Relaxed structures from a DFT study of a single Ru adatom on Ru(0001) with Ir in a quarter of its top layer

They can include metastable forms and reference structures, such as a clean host or a free molecule. Learned potentials proposed many of the starting structures, and made any amorphous part.

A clean slab (Ir4Ru60), relaxed in r2SCAN+rVV10 with the first 32 atoms held:
64
Lattice="10.7864 0 0 5.3932 9.3413 0 0 0 21.9" pbc="T T F"
Ru 0 0 2
Ru 2.697 0 2
Ru 5.393 0 2
Ru 8.09 0 2
Ru 1.348 2.335 2
Ru 4.045 2.335 2
Ru 6.742 2.335 2
Ru 9.438 2.335 2
Ru 2.697 4.671 2
Ru 5.393 4.671 2
Ru 8.09 4.671 2
Ru 10.786 4.671 2
Ru 4.045 7.006 2
Ru 6.742 7.006 2
Ru 9.438 7.006 2
Ru 12.135 7.006 2
Ru 2.697 1.557 4.127
Ru 5.393 1.557 4.127
Ru 8.09 1.557 4.127
Ru 10.786 1.557 4.127
Ru 4.045 3.892 4.127
Ru 6.742 3.892 4.127
Ru 9.438 3.892 4.127
Ru 12.135 3.892 4.127
Ru 5.393 6.228 4.127
Ru 8.09 6.228 4.127
Ru 10.786 6.228 4.127
Ru 13.483 6.228 4.127
Ru 6.742 8.563 4.127
Ru 9.438 8.563 4.127
Ru 12.135 8.563 4.127
Ru 14.831 8.563 4.127
Ru 0 0 6.243
Ru 2.697 0.002 6.238
Ru 5.393 0 6.243
Ru 8.09 0.002 6.238
Ru 1.35 2.334 6.238
Ru 4.043 2.334 6.238
Ru 6.744 2.334 6.238
Ru 9.436 2.334 6.238
Ru 2.697 4.671 6.243
Ru 5.393 4.673 6.238
Ru 8.09 4.671 6.243
Ru 10.786 4.673 6.238
Ru 4.047 7.005 6.238
Ru 6.739 7.005 6.238
Ru 9.44 7.005 6.238
Ru 12.133 7.005 6.238
Ir 2.697 1.557 8.333
Ru 5.393 1.563 8.313
Ir 8.09 1.557 8.333
Ru 10.786 1.563 8.313
Ru 4.05 3.889 8.313
Ru 6.736 3.889 8.313
Ru 9.443 3.889 8.313
Ru 12.129 3.889 8.313
Ir 5.393 6.228 8.333
Ru 8.09 6.234 8.313
Ir 10.786 6.228 8.333
Ru 13.483 6.234 8.313
Ru 6.747 8.56 8.313
Ru 9.433 8.56 8.313
Ru 12.14 8.56 8.313
Ru 14.826 8.56 8.313

A clean slab (Ir4Ru60), relaxed in PBEsol with the first 32 atoms held:
64
Lattice="10.7644 0 0 5.3822 9.3222 0 0 0 21.8553" pbc="T T F"
Ru 0 0 1.996
Ru 2.691 0 1.996
Ru 5.382 0 1.996
Ru 8.073 0 1.996
Ru 1.346 2.33 1.996
Ru 4.037 2.33 1.996
Ru 6.728 2.33 1.996
Ru 9.419 2.33 1.996
Ru 2.691 4.661 1.996
Ru 5.382 4.661 1.996
Ru 8.073 4.661 1.996
Ru 10.764 4.661 1.996
Ru 4.037 6.992 1.996
Ru 6.728 6.992 1.996
Ru 9.419 6.992 1.996
Ru 12.11 6.992 1.996
Ru 2.691 1.554 4.118
Ru 5.382 1.554 4.118
Ru 8.073 1.554 4.118
Ru 10.764 1.554 4.118
Ru 4.037 3.884 4.118
Ru 6.728 3.884 4.118
Ru 9.419 3.884 4.118
Ru 12.11 3.884 4.118
Ru 5.382 6.215 4.118
Ru 8.073 6.215 4.118
Ru 10.764 6.215 4.118
Ru 13.456 6.215 4.118
Ru 6.728 8.545 4.118
Ru 9.419 8.545 4.118
Ru 12.11 8.545 4.118
Ru 14.801 8.545 4.118
Ru 0 0 6.23
Ru 2.691 0.001 6.226
Ru 5.382 0 6.23
Ru 8.073 0.001 6.226
Ru 1.346 2.33 6.226
Ru 4.036 2.33 6.226
Ru 6.728 2.33 6.226
Ru 9.418 2.33 6.226
Ru 2.691 4.661 6.23
Ru 5.382 4.662 6.226
Ru 8.073 4.661 6.23
Ru 10.764 4.662 6.226
Ru 4.037 6.991 6.226
Ru 6.727 6.991 6.226
Ru 9.419 6.991 6.226
Ru 12.109 6.991 6.226
Ir 2.691 1.554 8.316
Ru 5.382 1.558 8.299
Ir 8.073 1.554 8.316
Ru 10.764 1.558 8.299
Ru 4.04 3.882 8.299
Ru 6.724 3.882 8.299
Ru 9.422 3.882 8.299
Ru 12.106 3.882 8.299
Ir 5.382 6.215 8.316
Ru 8.073 6.219 8.299
Ir 10.764 6.215 8.316
Ru 13.456 6.219 8.299
Ru 6.731 8.543 8.299
Ru 9.415 8.543 8.299
Ru 12.114 8.543 8.299
Ru 14.797 8.543 8.299

A clean slab (Ir4Ru60), relaxed in RPBE with the first 32 atoms held:
64
Lattice="10.9376 0 0 5.4688 9.4723 0 0 0 22.207" pbc="T T F"
Ru 0 0 2.028
Ru 2.734 0 2.028
Ru 5.469 0 2.028
Ru 8.203 0 2.028
Ru 1.367 2.368 2.028
Ru 4.102 2.368 2.028
Ru 6.836 2.368 2.028
Ru 9.57 2.368 2.028
Ru 2.734 4.736 2.028
Ru 5.469 4.736 2.028
Ru 8.203 4.736 2.028
Ru 10.938 4.736 2.028
Ru 4.102 7.104 2.028
Ru 6.836 7.104 2.028
Ru 9.57 7.104 2.028
Ru 12.305 7.104 2.028
Ru 2.734 1.579 4.184
Ru 5.469 1.579 4.184
Ru 8.203 1.579 4.184
Ru 10.938 1.579 4.184
Ru 4.102 3.947 4.184
Ru 6.836 3.947 4.184
Ru 9.57 3.947 4.184
Ru 12.305 3.947 4.184
Ru 5.469 6.315 4.184
Ru 8.203 6.315 4.184
Ru 10.938 6.315 4.184
Ru 13.672 6.315 4.184
Ru 6.836 8.683 4.184
Ru 9.57 8.683 4.184
Ru 12.305 8.683 4.184
Ru 15.039 8.683 4.184
Ru 0 0 6.329
Ru 2.734 0.002 6.324
Ru 5.469 0 6.329
Ru 8.203 0.002 6.324
Ru 1.369 2.367 6.324
Ru 4.1 2.367 6.324
Ru 6.838 2.367 6.324
Ru 9.569 2.367 6.324
Ru 2.734 4.736 6.329
Ru 5.469 4.738 6.324
Ru 8.203 4.736 6.329
Ru 10.938 4.738 6.324
Ru 4.103 7.103 6.324
Ru 6.834 7.103 6.324
Ru 9.572 7.103 6.324
Ru 12.303 7.103 6.324
Ir 2.734 1.579 8.445
Ru 5.469 1.584 8.426
Ir 8.203 1.579 8.445
Ru 10.938 1.584 8.426
Ru 4.106 3.944 8.426
Ru 6.832 3.944 8.426
Ru 9.575 3.944 8.426
Ru 12.3 3.944 8.426
Ir 5.469 6.315 8.445
Ru 8.203 6.32 8.426
Ir 10.938 6.315 8.445
Ru 13.672 6.32 8.426
Ru 6.84 8.68 8.426
Ru 9.566 8.68 8.426
Ru 12.309 8.68 8.426
Ru 15.035 8.68 8.426
